Relaxed surfaces of Ta3C2AuSb (P21/m)

Miller indices refer to the conventional cell with roughly a = 5.4 Å, b = 3.1 Å, c = 12.4 Å, beta = 90.3°. A slab's termination, or an adsorbate's site, needn't be the most stable one. Unless it was free, the lattice is the bulk crystal's, which may come from another functional.

A (001) slab (2 Au, 4 C, 2 Sb and 6 Ta atoms), relaxed in RPBE:
14
Lattice="3.1939 0 0 0 5.5109 0 0 0 24.6301" pbc="T T F"
Sb 0.798 1.303 7.365
Au 2.395 4.085 7.637
Ta 2.395 0.483 9.81
Ta 0.798 3.204 9.819
C 2.395 2.294 10.993
C 0.798 5.052 10.986
Ta 0.798 1.382 12.32
Ta 2.395 4.129 12.311
C 2.395 0.459 13.644
C 0.798 3.217 13.638
Ta 2.395 2.307 14.811
Ta 0.798 5.028 14.821
Au 0.798 1.426 16.993
Sb 2.395 4.208 17.265

A (001) slab with H added as an adsorbate (4 Au, 8 C, 1 H, 4 Sb and 12 Ta atoms), relaxed in RPBE with the first 16 atoms held:
29
Lattice="3.1939 5.5109 0 -3.1939 5.5109 0 0 0 24.6301" pbc="T T F"
Sb -2.395 6.814 6.115
Sb 0.798 6.814 6.115
Au -0.798 4.085 6.387
Au -0.798 9.596 6.387
Ta 0.798 3.204 8.569
Ta -0.798 5.994 8.56
Ta 2.395 5.994 8.56
Ta 0.798 8.715 8.569
C -0.798 2.294 9.743
C -2.395 5.052 9.736
C 0.798 5.052 9.736
C -0.798 7.805 9.743
Ta 0.798 1.382 11.07
Ta -0.798 4.129 11.061
Ta 0.798 6.893 11.07
Ta -0.798 9.64 11.061
C 0.796 3.216 12.388
C -0.798 5.984 12.388
C 2.395 5.973 12.4
C 0.801 8.727 12.388
Ta -0.798 2.289 13.527
Ta -2.388 5.034 13.616
Ta 0.791 5.034 13.616
Ta -0.798 7.802 13.625
Au 0.631 2.47 15.913
Au 0.966 7.981 15.913
Sb 2.395 4.687 16.035
Sb -0.798 5.702 16.03
H -0.798 2.394 17.044

A (001) slab with H added as an adsorbate (4 Au, 8 C, 1 H, 4 Sb and 12 Ta atoms), relaxed in RPBE with the first 16 atoms held:
29
Lattice="3.1939 5.5109 0 -3.1939 5.5109 0 0 0 24.6301" pbc="T T F"
Sb -2.395 6.814 6.115
Sb 0.798 6.814 6.115
Au -0.798 4.085 6.387
Au -0.798 9.596 6.387
Ta 0.798 3.204 8.569
Ta -0.798 5.994 8.56
Ta 2.395 5.994 8.56
Ta 0.798 8.715 8.569
C -0.798 2.294 9.743
C -2.395 5.052 9.736
C 0.798 5.052 9.736
C -0.798 7.805 9.743
Ta 0.798 1.382 11.07
Ta -0.798 4.129 11.061
Ta 0.798 6.893 11.07
Ta -0.798 9.64 11.061
C 0.799 3.216 12.407
C -0.807 5.967 12.379
C 2.404 5.967 12.379
C 0.799 8.728 12.402
Ta 0.799 5.065 13.549
Ta -0.812 2.281 13.559
Ta -2.396 5.032 13.587
Ta -0.784 7.791 13.558
Au 0.8 1.47 15.742
Au 0.799 6.923 15.922
Sb -0.77 4.223 15.985
Sb 2.366 4.223 15.985
H 0.802 6.983 17.577

A (001) slab with H added as an adsorbate (4 Au, 8 C, 1 H, 4 Sb and 12 Ta atoms), relaxed in RPBE with the first 16 atoms held:
29
Lattice="3.1939 5.5109 0 -3.1939 5.5109 0 0 0 24.6301" pbc="T T F"
Sb -2.395 6.814 6.115
Sb 0.798 6.814 6.115
Au -0.798 4.085 6.387
Au -0.798 9.596 6.387
Ta 0.798 3.204 8.569
Ta -0.798 5.994 8.56
Ta 2.395 5.994 8.56
Ta 0.798 8.715 8.569
C -0.798 2.294 9.743
C -2.395 5.052 9.736
C 0.798 5.052 9.736
C -0.798 7.805 9.743
Ta 0.798 1.382 11.07
Ta -0.798 4.129 11.061
Ta 0.798 6.893 11.07
Ta -0.798 9.64 11.061
C 0.784 3.212 12.384
C -0.798 5.97 12.393
C 2.395 5.982 12.392
C 0.813 8.723 12.384
Ta -0.798 7.816 13.522
Ta -0.798 2.266 13.601
Ta -2.399 5.022 13.597
Ta 0.802 5.022 13.597
H -0.798 2.142 15.675
Au 0.995 1.817 15.867
Au 0.602 7.328 15.867
Sb 2.395 4.446 16.036
Sb -0.798 4.832 16.083

A (001) slab (4 Au, 8 C, 4 Sb and 12 Ta atoms), relaxed in RPBE with the first 16 atoms held:
28
Lattice="3.1939 5.5109 0 -3.1939 5.5109 0 0 0 24.6301" pbc="T T F"
Sb -2.395 6.814 6.115
Sb 0.798 6.814 6.115
Au -0.798 4.085 6.387
Au -0.798 9.596 6.387
Ta 0.798 3.204 8.569
Ta -0.798 5.994 8.56
Ta 2.395 5.994 8.56
Ta 0.798 8.715 8.569
C -0.798 2.294 9.743
C -2.395 5.052 9.736
C 0.798 5.052 9.736
C -0.798 7.805 9.743
Ta 0.798 1.382 11.07
Ta -0.798 4.129 11.061
Ta 0.798 6.893 11.07
Ta -0.798 9.64 11.061
C 0.798 3.212 12.411
C -0.798 5.977 12.391
C 2.395 5.976 12.392
C 0.799 8.723 12.411
Ta -0.798 2.28 13.605
Ta -2.395 5.074 13.595
Ta 0.798 5.074 13.595
Ta -0.798 7.791 13.603
Au 0.801 3.18 15.777
Au 0.796 8.691 15.777
Sb -0.798 5.921 16.047
Sb 2.395 5.919 16.05
